Relaxed crystal structures

TbZrVO6 (P4/nmm), relaxed in r2SCAN:
{"group": "P4/nmm", "origin": 2, "cell": {"a": 5.397, "c": 7.996}, "sites": [["Tb", "2a", 0.75, 0.25, 0], ["Zr", "2c", 0.25, 0.25, 0.267], ["V", "2c", 0.25, 0.25, 0.7419], ["O", "2c", 0.25, 0.25, 0.008], ["O", "2c", 0.25, 0.25, 0.5299], ["O", "8j", 0.013, 0.013, 0.7873]]}

TbZrVO6 (C2/c), relaxed in r2SCAN:
{"group": "C2/c", "cell": {"a": 16.017, "b": 10.735, "c": 5.116, "beta": 106.19}, "sites": [["Zr", "4e", 0, 0.1349, 0.25], ["Zr", "4e", 0, 0.6057, 0.25], ["Tb", "8f", 0.1691, 0.374, 0.4382], ["V", "8f", 0.1602, 0.1193, 0.9007], ["O", "8f", 0.0782, 0.0292, 0.6796], ["O", "8f", 0.2436, 0.0456, 0.13], ["O", "8f", 0.1126, 0.2113, 0.0981], ["O", "8f", 0.2145, 0.2006, 0.7111], ["O", "8f", 0.0515, 0.2727, 0.5244], ["O", "8f", 0.0847, 0.5225, 0.5794]]}

TbZrVO6 (P2/c), relaxed in r2SCAN:
{"group": "P2/c", "cell": {"a": 5.044, "b": 16.796, "c": 5.098, "beta": 90.75}, "sites": [["Tb", "2e", 0, 0.0827, 0.25], ["Tb", "2f", 0.5, 0.2518, 0.25], ["Zr", "2e", 0, 0.4306, 0.25], ["Zr", "2f", 0.5, 0.5965, 0.25], ["V", "2e", 0, 0.7517, 0.25], ["V", "2f", 0.5, 0.9158, 0.25], ["O", "4g", 0.1464, 0.1955, 0.5032], ["O", "4g", 0.2297, 0.4699, 0.941], ["O", "4g", 0.2441, 0.303, 0.9097], ["O", "4g", 0.2472, 0.0297, 0.6072], ["O", "4g", 0.2815, 0.3631, 0.4302], ["O", "4g", 0.3557, 0.1367, 0.0018]]}

TbZrVO6 (P-1), relaxed in r2SCAN:
{"group": "P-1", "cell": {"a": 5.089, "b": 5.086, "c": 33.137, "alpha": 90.13, "beta": 92.58, "gamma": 90.31}, "sites": [["Zr", "2i", 0.2473, 0.0398, 0.0355], ["Zr", "2i", 0.6997, 0.5394, 0.0461], ["O", "2i", 0.5396, 0.2515, 0.0065], ["O", "2i", 0.9419, 0.7897, 0.0187], ["O", "2i", 0.0065, 0.29, 0.0634], ["O", "2i", 0.4124, 0.7553, 0.0741], ["Zr", "2i", 0.1933, 0.4688, 0.1176], ["Zr", "2i", 0.6557, 0.9694, 0.1271], ["O", "2i", 0.489, 0.2539, 0.0889], ["O", "2i", 0.8889, 0.7112, 0.1003], ["O", "2i", 0.9793, 0.2038, 0.1473], ["O", "2i", 0.3518, 0.7703, 0.1525], ["V", "2i", 0.6611, 0.5001, 0.2045], ["Tb", "2i", 0.1733, -0.0002, 0.2045], ["O", "2i", 0.4908, 0.2672, 0.1733], ["O", "2i", 0.8275, 0.7489, 0.1811], ["O", "2i", 0.9086, 0.3475, 0.2318], ["O", "2i", 0.4248, 0.6352, 0.2332], ["V", "2i", 0.6896, -0.004, 0.2895], ["Tb", "2i", 0.1879, 0.4955, 0.2897], ["O", "2i", 0.9362, 0.8536, 0.2633], ["O", "2i", 0.4307, 0.1385, 0.262], ["O", "2i", 0.8387, 0.2502, 0.3167], ["O", "2i", 0.5527, 0.7453, 0.3168], ["V", "2i", 0.213, -0.0023, 0.3738], ["Tb", "2i", 0.7126, 0.4979, 0.3737], ["O", "2i", 0.3473, 0.2495, 0.3465], ["O", "2i", 0.0626, 0.7442, 0.3468], ["O", "2i", 0.473, 0.8563, 0.4009], ["O", "2i", 0.969, 0.1405, 0.4008], ["V", "2i", 0.2376, 0.4993, 0.4578], ["Tb", "2i", 0.7377, -0.0006, 0.4579], ["O", "2i", 0.4817, 0.3566, 0.4308], ["O", "2i", 0.9774, 0.6411, 0.4309], ["O", "2i", 0.388, 0.752, 0.485], ["O", "2i", 0.1032, 0.2474, 0.485]]}

TbZrVO6 (P-1), relaxed in r2SCAN:
{"group": "P-1", "cell": {"a": 6.359, "b": 7.005, "c": 20.999, "alpha": 90.21, "beta": 93.4, "gamma": 90.25}, "sites": [["Zr", "2i", 0.2541, -0.0054, 0.0835], ["Zr", "2i", 0.1439, 0.5077, 0.0759], ["Zr", "2i", 0.7116, 0.2498, 0.0843], ["Zr", "2i", 0.6951, 0.7494, 0.0547], ["O", "2i", 0.5881, 0.0114, 0.1273], ["O", "2i", 0.7269, 0.4864, 0.138], ["O", "2i", 0.0364, 0.2179, 0.0913], ["O", "2i", 0.0087, 0.7826, 0.0854], ["O", "2i", 0.7372, 0.0179, 0.0131], ["O", "2i", 0.8263, 0.4869, 0.0242], ["O", "2i", 0.396, 0.2855, 0.048], ["O", "2i", 0.3932, 0.7059, 0.0764], ["V", "2i", 0.0744, -0.0035, 0.2462], ["Tb", "2i", 0.5765, -0.0059, 0.2415], ["V", "2i", 0.3316, 0.4958, 0.2456], ["Tb", "2i", 0.8252, 0.4975, 0.2416], ["O", "2i", 0.8998, 0.1805, 0.2382], ["O", "2i", 0.8995, 0.8126, 0.2447], ["O", "2i", 0.5008, 0.3085, 0.2455], ["O", "2i", 0.5055, 0.6806, 0.2489], ["O", "2i", 0.2404, -0.0162, 0.1857], ["O", "2i", 0.1648, 0.5021, 0.1792], ["O", "2i", 0.2543, 0.0031, 0.3089], ["O", "2i", 0.1623, 0.4936, 0.3054], ["V", "2i", 0.612, 0.4988, 0.4143], ["Tb", "2i", 0.1113, 0.4987, 0.4145], ["V", "2i", 0.8554, -0.0014, 0.4139], ["Tb", "2i", 0.3564, -0.0012, 0.4158], ["O", "2i", 0.4359, 0.3142, 0.4147], ["O", "2i", 0.4368, 0.6837, 0.4134], ["O", "2i", 0.0308, 0.1835, 0.4154], ["O", "2i", 0.0298, 0.8138, 0.4142], ["O", "2i", 0.7707, 0.4948, 0.352], ["O", "2i", 0.675, 0.0008, 0.3506], ["O", "2i", 0.7941, 0.5004, 0.4773], ["O", "2i", 0.6957, -0.0012, 0.4764]]}

TbZrVO6 (P21/c), relaxed in r2SCAN:
{"group": "P2_1/c", "cell": {"a": 5.198, "b": 14.841, "c": 5.676, "beta": 89.94}, "sites": [["Tb", "4e", 0.7665, 0.0016, 0.2387], ["V", "4e", 0.3244, 0.1583, 0.3096], ["Zr", "4e", 0.8021, 0.1702, 0.686], ["O", "4e", 0.4136, 0.0896, 0.0911], ["O", "4e", 0.9075, 0.0798, 0.9132], ["O", "4e", 0.0493, 0.0958, 0.4447], ["O", "4e", 0.5174, 0.0887, 0.5567], ["O", "4e", 0.1415, 0.2424, 0.1866], ["O", "4e", 0.6139, 0.269, 0.8671]]}

TbZrVO6 (C2), relaxed in r2SCAN:
{"group": "C2", "cell": {"a": 15.86, "b": 10.977, "c": 5.105, "beta": 107.41}, "sites": [["Tb", "2a", 0, 0.13, 0], ["Tb", "2b", 0, 0.8664, 0.5], ["Zr", "2a", 0, 0.6045, 0], ["Zr", "2b", 0, 0.3872, 0.5], ["Tb", "4c", 0.1732, 0.3717, 0.1953], ["Zr", "4c", 0.1655, 0.6177, 0.6968], ["V", "4c", 0.1656, 0.1268, 0.6495], ["V", "4c", 0.1625, 0.8669, 0.1489], ["O", "4c", 0.0863, 0.0356, 0.4437], ["O", "4c", 0.0814, 0.9543, 0.937], ["O", "4c", 0.2489, 0.0506, 0.8941], ["O", "4c", 0.2492, 0.9462, 0.3655], ["O", "4c", 0.1158, 0.2154, 0.8383], ["O", "4c", 0.114, 0.7789, 0.3452], ["O", "4c", 0.2252, 0.1894, 0.4426], ["O", "4c", 0.2134, 0.7875, 0.9438], ["O", "4c", 0.06, 0.2827, 0.2933], ["O", "4c", 0.06, 0.704, 0.7771], ["O", "4c", 0.0912, 0.5311, 0.342], ["O", "4c", 0.0873, 0.4741, 0.8297]]}

TbZrVO6 (P-1), no spin, relaxed in r2SCAN:
{"group": "P-1", "cell": {"a": 9.719, "b": 9.573, "c": 5.112, "alpha": 104.78, "beta": 103.96, "gamma": 69.31}, "sites": [["Tb", "2i", 0.8687, 0.1322, 0.2568], ["Zr", "2i", 0.3935, 0.6096, 0.252], ["Tb", "2i", 0.7941, 0.549, 0.4472], ["Zr", "2i", 0.5445, 0.7907, 0.946], ["V", "2i", 0.0388, 0.2896, 0.9062], ["V", "2i", 0.2984, 0.0289, 0.3923], ["O", "2i", 0.045, 0.1209, 0.6863], ["O", "2i", 0.1284, 0.0398, 0.1939], ["O", "2i", 0.2072, 0.2891, 0.1205], ["O", "2i", 0.3111, 0.1883, 0.6372], ["O", "2i", 0.9031, 0.3265, 0.1021], ["O", "2i", 0.3405, 0.8914, 0.585], ["O", "2i", 0.016, 0.4191, 0.7093], ["O", "2i", 0.4218, 0.0196, 0.1787], ["O", "2i", 0.7685, 0.3452, 0.5438], ["O", "2i", 0.3541, 0.774, 0.031], ["O", "2i", 0.5559, 0.6221, 0.5943], ["O", "2i", 0.6121, 0.5666, 0.0782]]}

TbZrVO6 (P-1), relaxed in r2SCAN:
{"group": "P-1", "cell": {"a": 5.103, "b": 6.552, "c": 15.234, "alpha": 66.41, "beta": 88.48, "gamma": 66.51}, "sites": [["Zr", "2i", 0.6441, 0.2097, 0.9634], ["Zr", "2i", 0.1395, 0.2747, 0.1186], ["O", "2i", 0.9706, 0.0651, 0.0759], ["O", "2i", 0.4961, 0.0282, 0.9067], ["O", "2i", 0.8112, 0.4285, 0.8733], ["O", "2i", 0.2578, 0.4409, 0.9822], ["V", "2i", 0.6264, 0.2655, 0.2889], ["Tb", "2i", 0.1245, 0.2495, 0.4598], ["O", "2i", 0.8591, 0.0945, 0.3982], ["O", "2i", 0.5618, 0.1036, 0.234], ["O", "2i", 0.7811, 0.4386, 0.2065], ["O", "2i", 0.2999, 0.4171, 0.3176], ["V", "2i", 0.6265, 0.2361, 0.6271], ["Tb", "2i", 0.1055, 0.2389, 0.788], ["O", "2i", 0.8371, 0.059, 0.7411], ["O", "2i", 0.5565, 0.0881, 0.5658], ["O", "2i", 0.8022, 0.4008, 0.554], ["O", "2i", 0.2928, 0.4088, 0.645]]}

TbZrVO6 (Pc), relaxed in r2SCAN:
{"group": "Pc", "cell": {"a": 5.063, "b": 33.104, "c": 5.068, "beta": 89.71}, "sites": [["Zr", "2a", 0.2695, 0.036, 0.7509], ["Zr", "2a", 0.7418, 0.0448, 0.2501], ["O", "2a", 0.5355, 0.006, 0.5012], ["O", "2a", 0.0627, 0.0174, 0.0919], ["O", "2a", 0.9519, 0.0637, 0.5892], ["O", "2a", 0.4779, 0.0738, 0.0019], ["Zr", "2a", 0.7475, 0.117, 0.7513], ["Zr", "2a", 0.267, 0.1254, 0.25], ["O", "2a", 0.479, 0.0877, 0.4988], ["O", "2a", 0.9479, 0.0986, 0.0894], ["O", "2a", 0.0567, 0.1465, 0.5889], ["O", "2a", 0.4922, 0.1523, -0.0377], ["V", "2a", 0.764, 0.2032, 0.2712], ["Tb", "2a", 0.2657, 0.2037, 0.7625], ["O", "2a", 0.5439, 0.1718, 0.4506], ["O", "2a", 0.0224, 0.1795, 0.1129], ["O", "2a", 0.9017, 0.2312, 0.5186], ["O", "2a", 0.6151, 0.2319, 0.0348], ["V", "2a", 0.2622, 0.2886, 0.2684], ["Tb", "2a", 0.7611, 0.2889, 0.7705], ["O", "2a", 0.4049, 0.2611, 0.5204], ["O", "2a", 0.1195, 0.2624, 0.0135], ["O", "2a", 0.0099, 0.3158, 0.4136], ["O", "2a", 0.5152, 0.3162, 0.1272], ["V", "2a", 0.2621, 0.3733, 0.7703], ["Tb", "2a", 0.7623, 0.3732, 0.2706], ["O", "2a", 0.0084, 0.3462, 0.9128], ["O", "2a", 0.5147, 0.346, 0.6274], ["O", "2a", 0.4051, 0.4004, 0.0225], ["O", "2a", 0.1197, 0.4004, 0.5176], ["V", "2a", 0.7623, 0.4576, 0.7703], ["Tb", "2a", 0.2624, 0.4578, 0.2702], ["O", "2a", 0.9051, 0.4306, 0.023], ["O", "2a", 0.6195, 0.4306, 0.5178], ["O", "2a", 0.5096, 0.4849, 0.9131], ["O", "2a", 0.015, 0.4849, 0.6274]]}

TbVO4 (I41/a), no spin, relaxed in r2SCAN:
{"group": "I4_1/a", "origin": 1, "cell": {"a": 5.038, "c": 11.247}, "sites": [["V", "4a", 0, 0, 0], ["Tb", "4b", 0, 0, 0.5], ["O", "16f", 0.2531, 0.1435, 0.0803]]}

TbZrVO6 (P2/c), relaxed in r2SCAN:
{"group": "P2/c", "cell": {"a": 5.039, "b": 33.663, "c": 5.101, "beta": 90.45}, "sites": [["Tb", "2f", 0.5, 0.0415, 0.75], ["V", "2e", 0, 0.0418, 0.25], ["O", "4g", 0.2529, 0.0148, 0.3922], ["O", "4g", 0.1434, 0.0682, -0.0022], ["Tb", "2e", 0, 0.1246, 0.75], ["V", "2f", 0.5, 0.1242, 0.25], ["O", "4g", 0.3567, 0.0978, 0.5021], ["O", "4g", 0.2468, 0.1512, 0.1077], ["Tb", "2e", 0, 0.2073, 0.25], ["V", "2f", 0.5, 0.208, 0.75], ["O", "4g", 0.2474, 0.1809, 0.6073], ["O", "4g", 0.3555, 0.2343, 0.0019], ["Tb", "2f", 0.5, 0.2918, 0.25], ["V", "2e", 0, 0.2901, 0.75], ["O", "4g", 0.1464, 0.2637, 0.5031], ["O", "4g", 0.2453, 0.3171, 0.9092], ["Zr", "2e", 0, 0.3815, 0.25], ["Zr", "2f", 0.5, 0.3671, 0.75], ["O", "4g", 0.2806, 0.3475, 0.4297], ["O", "4g", 0.2281, 0.4005, 0.9376], ["Zr", "2e", 0, 0.4496, 0.75], ["Zr", "2f", 0.5, 0.4661, 0.25], ["O", "4g", 0.2308, 0.4313, 0.4385], ["O", "4g", 0.2707, 0.4846, 0.9358]]}

TbZrVO6 (P2/c), no spin, relaxed in r2SCAN:
{"group": "P2/c", "cell": {"a": 5.863, "b": 31.546, "c": 5.905, "beta": 115.46}, "sites": [["Tb", "2f", 0.5, 0.0406, 0.75], ["V", "2e", 0, 0.041, 0.25], ["O", "4g", 0.2669, 0.0114, 0.3307], ["O", "4g", 0.0803, 0.0703, 0.5162], ["Tb", "2e", 0, 0.1223, 0.75], ["V", "2f", 0.5, 0.1216, 0.25], ["O", "4g", 0.4195, 0.0924, 0.9835], ["O", "4g", 0.2331, 0.1511, 0.1692], ["Tb", "2e", 0, 0.2025, 0.25], ["V", "2f", 0.5, 0.2044, 0.75], ["O", "4g", 0.2328, 0.1745, 0.669], ["O", "4g", 0.421, 0.234, 0.4852], ["Tb", "2f", 0.5, 0.289, 0.25], ["V", "2e", 0, 0.2816, 0.75], ["O", "4g", 0.0812, 0.2539, 0.0177], ["O", "4g", 0.265, 0.312, 0.832], ["Zr", "2f", 0.5, 0.3549, 0.75], ["Zr", "2e", 0, 0.3854, 0.25], ["O", "4g", 0.2877, 0.3408, 0.3644], ["O", "4g", 0.2139, 0.3975, 0.6481], ["Zr", "2e", 0, 0.4394, 0.75], ["Zr", "2f", 0.5, 0.4739, 0.25], ["O", "4g", 0.2137, 0.4289, 0.1465], ["O", "4g", 0.2864, 0.4838, 0.8537]]}
